Relaxed structures from a DFT study of CH3CH2OH adsorbed on Ru(0001) precovered with 1.9 (EtCp) per nm²

They can include metastable forms and reference structures, such as a clean host or a free molecule. Learned potentials proposed many of the starting structures, and made any amorphous part.

A slab (C23H33ORu100), relaxed in rev-vdW-DF2 with the first 50 atoms held:
157
Lattice="13.5531 0 0 -6.7765 11.7373 0 0 0 25" pbc="T T F"
Ru 0 1.565 6
Ru 2.711 1.565 6
Ru 5.421 1.565 6
Ru 8.132 1.565 6
Ru 10.842 1.565 6
Ru -1.355 3.912 6
Ru 1.355 3.912 6
Ru 4.066 3.912 6
Ru 6.777 3.912 6
Ru 9.487 3.912 6
Ru -2.711 6.26 6
Ru 0 6.26 6
Ru 2.711 6.26 6
Ru 5.421 6.26 6
Ru 8.132 6.26 6
Ru -4.066 8.607 6
Ru -1.355 8.607 6
Ru 1.355 8.607 6
Ru 4.066 8.607 6
Ru 6.776 8.607 6
Ru -5.421 10.955 6
Ru -2.711 10.955 6
Ru 0 10.955 6
Ru 2.711 10.955 6
Ru 5.421 10.955 6
Ru 1.355 0.782 8.138
Ru 4.066 0.782 8.138
Ru 6.777 0.782 8.138
Ru 9.487 0.782 8.138
Ru 12.198 0.782 8.138
Ru 0 3.13 8.138
Ru 2.711 3.13 8.138
Ru 5.421 3.13 8.138
Ru 8.132 3.13 8.138
Ru 10.843 3.13 8.138
Ru -1.355 5.477 8.138
Ru 1.355 5.477 8.138
Ru 4.066 5.477 8.138
Ru 6.777 5.477 8.138
Ru 9.487 5.477 8.138
Ru -2.711 7.825 8.138
Ru 0 7.825 8.138
Ru 2.711 7.825 8.138
Ru 5.421 7.825 8.138
Ru 8.132 7.825 8.138
Ru -4.066 10.172 8.138
Ru -1.355 10.172 8.138
Ru 1.355 10.172 8.138
Ru 4.066 10.172 8.138
Ru 6.777 10.172 8.138
Ru 0.003 1.56 10.261
Ru 2.706 1.567 10.273
Ru 5.416 1.563 10.277
Ru 8.13 1.565 10.271
Ru 10.849 1.569 10.279
Ru -1.354 3.915 10.266
Ru 1.354 3.913 10.255
Ru 4.069 3.921 10.281
Ru 6.778 3.918 10.264
Ru 9.483 3.916 10.265
Ru -2.709 6.264 10.28
Ru -0.014 6.252 10.293
Ru 2.703 6.267 10.282
Ru 5.425 6.258 10.258
Ru 8.124 6.26 10.276
Ru -4.069 8.609 10.287
Ru -1.356 8.612 10.263
Ru 1.353 8.617 10.288
Ru 4.054 8.613 10.258
Ru 6.777 8.603 10.265
Ru -5.423 10.955 10.286
Ru -2.714 10.96 10.274
Ru 0.005 10.954 10.264
Ru 2.706 10.953 10.275
Ru 5.422 10.954 10.278
Ru 12.222 0.735 12.328
Ru 1.378 0.785 12.325
Ru 4.024 0.821 12.332
Ru 9.515 0.784 12.319
Ru 2.719 3.109 12.32
Ru 5.426 3.116 12.316
Ru 8.13 3.136 12.318
Ru 1.365 5.485 12.319
Ru 9.464 5.497 12.33
Ru -2.719 7.821 12.329
Ru 0.015 7.799 12.324
Ru 2.676 7.83 12.335
Ru 8.166 7.82 12.323
Ru 4.083 10.196 12.324
Ru 6.769 10.192 12.324
Ru 6.804 0.8 12.358
Ru 0.023 3.117 12.405
Ru 10.831 3.121 12.351
Ru -1.356 5.476 12.44
Ru 4.061 5.459 12.363
Ru 5.428 7.851 12.357
Ru -4.09 10.179 12.371
Ru -1.349 10.151 12.365
Ru 6.77 5.475 12.468
Ru 1.361 10.169 12.465
C 4.319 6.91 14.423
C -1.121 11.488 14.41
C 6.946 0.425 14.471
C -0.935 2.669 14.458
C 11.252 3.217 14.47
C 0.003 3.758 14.528
C 4.478 5.471 14.489
H 9.407 5.581 14.524
C 6.615 6.456 14.55
C 5.623 7.545 14.482
H -4.244 8.992 14.506
C -0.914 10.059 14.491
C -2.17 4.673 14.604
C -0.779 5.012 14.591
C 5.932 5.191 14.579
C 0.546 9.844 14.584
H 3.818 9.893 14.649
C 1.206 11.115 14.607
H 4.714 0.231 14.701
H 3.391 7.42 14.705
O -4.112 9.945 14.744
H 9.786 0.54 14.797
H -0.711 1.652 14.792
H -2.473 7.456 14.906
H 7.387 10.331 14.896
H 7.066 1.372 15.001
H 10.455 2.701 15.016
H 5.837 3.097 14.996
H 1.002 3.672 14.958
H 3.746 4.831 14.99
H -0.377 5.926 15.028
H 7.604 6.61 14.984
H 5.782 8.506 14.975
H 0.971 8.931 15.006
H -1.633 9.405 14.983
H 1.884 0.734 15.076
H 7.472 3.768 15.077
C 10.274 5.475 15.23
C 6.418 3.978 15.334
C 2.479 11.464 15.342
C -5.25 10.393 15.523
C 3.451 10.327 15.605
C -2.879 6.849 15.738
C 1.775 0.079 15.96
H 9.856 4.869 16.059
H -3.742 7.383 16.165
H 2.984 9.512 16.18
H 4.332 10.683 16.161
H 8.951 0.176 16.31
H -5.366 9.716 16.389
H -2.105 6.781 16.518
H 2.692 0.154 16.563
H 0.928 0.444 16.561
C 6.265 4.143 16.853
H 5.218 4.34 17.128
H 6.872 4.987 17.217
H 6.59 3.233 17.381

A slab (C23H33ORu100), relaxed in rev-vdW-DF2 with the first 50 atoms held:
157
Lattice="13.5531 0 0 -6.7765 11.7373 0 0 0 25" pbc="T T F"
Ru 0 1.565 6
Ru 2.711 1.565 6
Ru 5.421 1.565 6
Ru 8.132 1.565 6
Ru 10.842 1.565 6
Ru -1.355 3.912 6
Ru 1.355 3.912 6
Ru 4.066 3.912 6
Ru 6.777 3.912 6
Ru 9.487 3.912 6
Ru -2.711 6.26 6
Ru 0 6.26 6
Ru 2.711 6.26 6
Ru 5.421 6.26 6
Ru 8.132 6.26 6
Ru -4.066 8.607 6
Ru -1.355 8.607 6
Ru 1.355 8.607 6
Ru 4.066 8.607 6
Ru 6.776 8.607 6
Ru -5.421 10.955 6
Ru -2.711 10.955 6
Ru 0 10.955 6
Ru 2.711 10.955 6
Ru 5.421 10.955 6
Ru 1.355 0.782 8.138
Ru 4.066 0.782 8.138
Ru 6.777 0.782 8.138
Ru 9.487 0.782 8.138
Ru 12.198 0.782 8.138
Ru 0 3.13 8.138
Ru 2.711 3.13 8.138
Ru 5.421 3.13 8.138
Ru 8.132 3.13 8.138
Ru 10.843 3.13 8.138
Ru -1.355 5.477 8.138
Ru 1.355 5.477 8.138
Ru 4.066 5.477 8.138
Ru 6.777 5.477 8.138
Ru 9.487 5.477 8.138
Ru -2.711 7.825 8.138
Ru 0 7.825 8.138
Ru 2.711 7.825 8.138
Ru 5.421 7.825 8.138
Ru 8.132 7.825 8.138
Ru -4.066 10.172 8.138
Ru -1.355 10.172 8.138
Ru 1.355 10.172 8.138
Ru 4.066 10.172 8.138
Ru 6.777 10.172 8.138
Ru -1.358 8.607 10.235
Ru 0.001 1.571 10.267
Ru 2.716 1.561 10.258
Ru 5.419 1.558 10.272
Ru 8.135 1.564 10.261
Ru 10.837 1.574 10.27
Ru -1.364 3.909 10.263
Ru 1.37 3.915 10.273
Ru 4.071 3.917 10.263
Ru 6.775 3.916 10.277
Ru 9.49 3.905 10.266
Ru -2.712 6.256 10.277
Ru 0.009 6.263 10.28
Ru 2.727 6.26 10.298
Ru 5.424 6.263 10.269
Ru 8.133 6.263 10.287
Ru -4.073 8.614 10.279
Ru 1.36 8.616 10.273
Ru 4.067 8.608 10.268
Ru 6.776 8.612 10.263
Ru -5.426 10.956 10.285
Ru -2.714 10.956 10.297
Ru 0.002 10.952 10.265
Ru 2.709 10.957 10.282
Ru 5.422 10.956 10.286
Ru 12.192 0.747 12.322
Ru 1.338 0.774 12.318
Ru 4.045 0.778 12.329
Ru 6.819 0.787 12.319
Ru 9.495 0.793 12.327
Ru -0.004 3.112 12.347
Ru 5.459 3.121 12.342
Ru 8.149 3.105 12.323
Ru 1.371 5.5 12.318
Ru 6.814 5.51 12.337
Ru 9.461 5.491 12.319
Ru -2.743 7.811 12.32
Ru 2.74 7.826 12.326
Ru 8.134 7.817 12.325
Ru 5.426 7.856 12.334
Ru 4.093 10.186 12.332
Ru 6.758 10.174 12.333
Ru 2.716 3.135 12.385
Ru -1.377 5.48 12.353
Ru 4.069 5.482 12.444
Ru 0.012 7.845 12.359
Ru -4.098 10.191 12.379
Ru -1.353 10.188 12.356
Ru 10.828 3.129 12.479
Ru 1.387 10.187 12.454
C 4.039 2.611 14.399
C -0.262 4.51 14.383
C -1.071 8.932 14.407
C -0.404 3.064 14.462
C 5.319 3.299 14.474
C 2.97 3.587 14.492
C -1.576 5.127 14.473
C 0.242 8.298 14.466
H -4.352 8.883 14.469
C -0.917 10.375 14.466
C 0.535 10.641 14.529
C 11.706 2.791 14.571
C 10.988 4.03 14.622
C 5.037 4.732 14.618
C 3.618 4.917 14.598
H 6.961 5.751 14.555
C 1.245 9.389 14.56
H 3.919 1.564 14.7
H 0.654 5.042 14.666
H -1.988 8.431 14.729
O -4.167 9.821 14.743
H 8.463 2.66 14.767
H 5.253 7.612 14.783
H 1.747 0.595 14.931
H 6.189 2.844 14.95
H 3.046 8.275 14.916
H 11.329 1.854 14.983
H 0.324 2.417 14.952
H 2.048 3.366 15.031
H 9.149 5.091 14.985
H -1.727 6.074 14.998
H 0.386 7.366 15.023
H 7.328 10.155 14.952
H -1.658 11.009 14.957
H 0.945 11.56 14.955
H 3.127 5.771 15.066
H 3.228 10.016 15.11
C 6.068 5.64 15.232
C 2.537 9.177 15.309
C 9.748 4.282 15.449
C -5.289 10.289 15.534
C 8.87 3.069 15.715
C 5.603 7.022 15.654
C 1.704 0.006 15.867
H 6.482 5.103 16.109
H 6.429 7.584 16.115
H 9.436 2.256 16.197
H 2.644 0.156 16.421
H 8.028 3.329 16.373
H 10.099 4.691 16.419
H 4.776 6.965 16.379
H -5.349 9.668 16.445
H 0.87 0.383 16.477
C 2.308 9.024 16.82
H 1.656 8.165 17.041
H 1.827 9.924 17.234
H 3.262 8.873 17.347

A slab (C23H33ORu100), relaxed in rev-vdW-DF2 with the first 50 atoms held:
157
Lattice="13.5531 0 0 -6.7765 11.7373 0 0 0 25" pbc="T T F"
Ru 0 1.565 6
Ru 2.711 1.565 6
Ru 5.421 1.565 6
Ru 8.132 1.565 6
Ru 10.842 1.565 6
Ru -1.355 3.912 6
Ru 1.355 3.912 6
Ru 4.066 3.912 6
Ru 6.777 3.912 6
Ru 9.487 3.912 6
Ru -2.711 6.26 6
Ru 0 6.26 6
Ru 2.711 6.26 6
Ru 5.421 6.26 6
Ru 8.132 6.26 6
Ru -4.066 8.607 6
Ru -1.355 8.607 6
Ru 1.355 8.607 6
Ru 4.066 8.607 6
Ru 6.776 8.607 6
Ru -5.421 10.955 6
Ru -2.711 10.955 6
Ru 0 10.955 6
Ru 2.711 10.955 6
Ru 5.421 10.955 6
Ru 1.355 0.782 8.138
Ru 4.066 0.782 8.138
Ru 6.777 0.782 8.138
Ru 9.487 0.782 8.138
Ru 12.198 0.782 8.138
Ru 0 3.13 8.138
Ru 2.711 3.13 8.138
Ru 5.421 3.13 8.138
Ru 8.132 3.13 8.138
Ru 10.843 3.13 8.138
Ru -1.355 5.477 8.138
Ru 1.355 5.477 8.138
Ru 4.066 5.477 8.138
Ru 6.777 5.477 8.138
Ru 9.487 5.477 8.138
Ru -2.711 7.825 8.138
Ru 0 7.825 8.138
Ru 2.711 7.825 8.138
Ru 5.421 7.825 8.138
Ru 8.132 7.825 8.138
Ru -4.066 10.172 8.138
Ru -1.355 10.172 8.138
Ru 1.355 10.172 8.138
Ru 4.066 10.172 8.138
Ru 6.777 10.172 8.138
Ru 0.001 1.559 10.264
Ru 2.707 1.564 10.272
Ru 5.419 1.555 10.281
Ru 8.132 1.563 10.264
Ru 10.85 1.563 10.276
Ru -1.353 3.917 10.261
Ru 1.35 3.91 10.268
Ru 4.066 3.913 10.278
Ru 6.782 3.912 10.267
Ru 9.49 3.912 10.27
Ru -2.708 6.264 10.277
Ru -0.009 6.259 10.281
Ru 2.713 6.265 10.286
Ru 5.427 6.264 10.259
Ru 8.119 6.256 10.291
Ru -4.066 8.609 10.287
Ru -1.355 8.609 10.257
Ru 1.356 8.617 10.285
Ru 4.057 8.615 10.253
Ru 6.774 8.606 10.264
Ru 5.425 10.949 10.281
Ru -5.424 10.951 10.289
Ru -2.716 10.959 10.275
Ru 0.005 10.952 10.267
Ru 2.708 10.952 10.275
Ru 12.215 0.732 12.336
Ru 1.375 0.783 12.33
Ru 4.013 0.806 12.327
Ru 6.803 0.789 12.347
Ru 9.511 0.782 12.32
Ru 2.703 3.099 12.321
Ru 5.423 3.099 12.337
Ru 8.15 3.139 12.316
Ru 1.362 5.495 12.314
Ru 4.049 5.468 12.333
Ru 9.472 5.503 12.325
Ru -2.721 7.813 12.329
Ru 0.004 7.808 12.313
Ru 2.693 7.843 12.325
Ru 8.167 7.829 12.322
Ru 4.09 10.191 12.326
Ru 6.765 10.189 12.328
Ru 0.026 3.134 12.379
Ru 10.822 3.135 12.351
Ru 6.789 5.486 12.415
Ru 5.425 7.841 12.414
Ru -4.089 10.174 12.376
Ru -1.347 10.157 12.384
Ru -1.356 5.484 12.462
Ru 1.365 10.167 12.458
H 5.384 2.855 14.334
C -1.274 2.665 14.435
C -1.168 11.319 14.433
C 6.845 0.37 14.455
C 11.038 3.427 14.475
C -0.149 3.574 14.505
C 4.23 5.677 14.469
C 4.445 7.126 14.456
C 5.86 7.392 14.531
H -4.202 8.949 14.534
C -0.834 9.921 14.516
C -2.126 4.846 14.55
C -0.694 4.953 14.593
C 5.548 5.053 14.55
C 6.549 6.083 14.565
C 0.642 9.827 14.59
C 1.187 11.151 14.591
H 9.719 0.676 14.662
H 12.343 1.609 14.722
H 3.882 10.076 14.709
H -2.137 11.719 14.745
H 3.68 7.829 14.796
O -4.087 9.909 14.752
H -2.793 5.615 14.947
H 1.066 6.151 14.941
H 7.412 10.289 14.914
H 6.894 1.307 15.015
H 10.145 3.05 14.979
H 0.79 3.297 14.99
C 5.763 3.656 15.049
H 3.355 5.237 14.953
H 7.524 5.941 15.036
H 6.274 8.282 15.007
H 1.148 8.962 15.021
H -1.496 9.182 14.969
H 1.901 0.697 15.062
H 6.845 3.475 15.153
H -0.462 6.997 15.187
C 2.45 11.618 15.276
C 0.043 6.03 15.352
C -5.223 10.359 15.535
C 3.477 10.555 15.626
C 1.792 0.053 15.954
H 8.913 0.405 16.202
H 3.929 3.395 16.21
H 4.332 10.997 16.161
H 3.044 9.765 16.259
C 5.018 3.361 16.359
H -5.33 9.691 16.408
H 0.936 0.42 16.542
H 2.703 0.144 16.564
H 5.275 2.357 16.73
C 0.124 5.729 16.856
H 0.661 4.786 17.044
H 5.285 4.099 17.131
H -0.882 5.634 17.291
H 0.655 6.533 17.387

A slab (C23H33ORu100), relaxed in rev-vdW-DF2 with the first 50 atoms held:
157
Lattice="13.5531 0 0 -6.7765 11.7373 0 0 0 25" pbc="T T F"
Ru 0 1.565 6
Ru 2.711 1.565 6
Ru 5.421 1.565 6
Ru 8.132 1.565 6
Ru 10.842 1.565 6
Ru -1.355 3.912 6
Ru 1.355 3.912 6
Ru 4.066 3.912 6
Ru 6.777 3.912 6
Ru 9.487 3.912 6
Ru -2.711 6.26 6
Ru 0 6.26 6
Ru 2.711 6.26 6
Ru 5.421 6.26 6
Ru 8.132 6.26 6
Ru -4.066 8.607 6
Ru -1.355 8.607 6
Ru 1.355 8.607 6
Ru 4.066 8.607 6
Ru 6.776 8.607 6
Ru -5.421 10.955 6
Ru -2.711 10.955 6
Ru 0 10.955 6
Ru 2.711 10.955 6
Ru 5.421 10.955 6
Ru 1.355 0.782 8.138
Ru 4.066 0.782 8.138
Ru 6.777 0.782 8.138
Ru 9.487 0.782 8.138
Ru 12.198 0.782 8.138
Ru 0 3.13 8.138
Ru 2.711 3.13 8.138
Ru 5.421 3.13 8.138
Ru 8.132 3.13 8.138
Ru 10.843 3.13 8.138
Ru -1.355 5.477 8.138
Ru 1.355 5.477 8.138
Ru 4.066 5.477 8.138
Ru 6.777 5.477 8.138
Ru 9.487 5.477 8.138
Ru -2.711 7.825 8.138
Ru 0 7.825 8.138
Ru 2.711 7.825 8.138
Ru 5.421 7.825 8.138
Ru 8.132 7.825 8.138
Ru -4.066 10.172 8.138
Ru -1.355 10.172 8.138
Ru 1.355 10.172 8.138
Ru 4.066 10.172 8.138
Ru 6.777 10.172 8.138
Ru 5.417 1.562 10.238
Ru 6.785 8.608 10.241
Ru -0.004 1.568 10.269
Ru 2.707 1.567 10.281
Ru 8.127 1.569 10.274
Ru 10.839 1.571 10.27
Ru -1.356 3.912 10.267
Ru 1.345 3.913 10.256
Ru 4.067 3.919 10.268
Ru 6.786 3.912 10.264
Ru 9.485 3.912 10.28
Ru -2.708 6.261 10.286
Ru 0.001 6.253 10.268
Ru 2.713 6.268 10.277
Ru 5.423 6.261 10.286
Ru 8.137 6.262 10.272
Ru -4.063 8.606 10.277
Ru -1.359 8.608 10.275
Ru 1.36 8.613 10.272
Ru 4.068 8.616 10.266
Ru -5.421 10.955 10.294
Ru -2.707 10.953 10.286
Ru -0.003 10.956 10.282
Ru 2.71 10.956 10.278
Ru 5.42 10.953 10.275
Ru 1.368 0.779 12.316
Ru 4.051 0.774 12.327
Ru 9.497 0.792 12.311
Ru 12.175 0.816 12.319
Ru 5.435 3.13 12.341
Ru 10.856 3.13 12.328
Ru -1.396 5.486 12.327
Ru 4.08 5.49 12.325
Ru 6.78 5.491 12.321
Ru 9.513 5.494 12.33
Ru -2.703 7.81 12.333
Ru -0.005 7.845 12.329
Ru 8.162 7.795 12.324
Ru 2.687 7.851 12.326
Ru -1.338 10.14 12.333
Ru 1.336 10.148 12.322
Ru 6.779 0.763 12.409
Ru -0.004 3.124 12.448
Ru 2.706 3.121 12.358
Ru 8.159 3.141 12.444
Ru 1.346 5.503 12.361
Ru 5.422 7.822 12.357
Ru -4.031 10.166 12.373
Ru 6.769 10.184 12.368
Ru 4.05 10.195 12.466
C 5.867 2.967 14.449
C 2.464 4.543 14.399
C 6.477 8.84 14.411
C 7.333 1.097 14.513
C 5.949 1.5 14.455
C 0.808 2.882 14.546
C 2.27 3.105 14.481
C 7.258 3.466 14.541
C 0.159 4.164 14.52
C 1.179 5.236 14.49
C 5.175 8.181 14.47
C 4.17 9.261 14.54
C 6.294 10.278 14.485
H -3.904 11.352 14.495
C 8.144 2.337 14.552
H 7.023 5.617 14.647
C 4.837 10.536 14.576
H 3.401 5.035 14.701
H 7.41 8.35 14.713
H 5.131 0.871 14.813
O -4.056 10.405 14.75
H 11.535 0.923 14.947
H -0.843 4.34 14.919
H 7.66 0.164 14.974
H 0.371 1.994 15.005
H 9.144 2.375 14.989
H 2.974 2.453 15.002
H 5.074 3.47 15.012
H 0.092 7.007 15.041
H 5.038 7.236 15.004
H 3.177 9.109 14.969
H -2.006 10.014 14.955
H 7.027 10.91 14.991
H 8.636 5.027 15.065
H 1.845 7.178 15.096
H -3.284 7.87 15.068
H 10.002 0.078 15.168
C 7.564 4.796 15.182
C 1.021 6.482 15.334
C 4.311 11.726 15.343
C -2.938 9.944 15.555
C -3.2 8.514 15.962
H -2.849 10.606 16.433
H -4.13 8.432 16.545
H -2.366 8.138 16.573
C 7.164 4.844 16.664
H 6.083 4.688 16.795
C 1.005 6.179 16.839
C 4.593 11.61 16.848
H 5.674 11.549 17.047
H 0.166 5.517 17.102
H 7.422 5.819 17.102
H 7.69 4.061 17.232
H 1.936 5.68 17.152
H 4.122 10.707 17.266
H 10.975 0.747 17.387
H 0.903 7.106 17.424
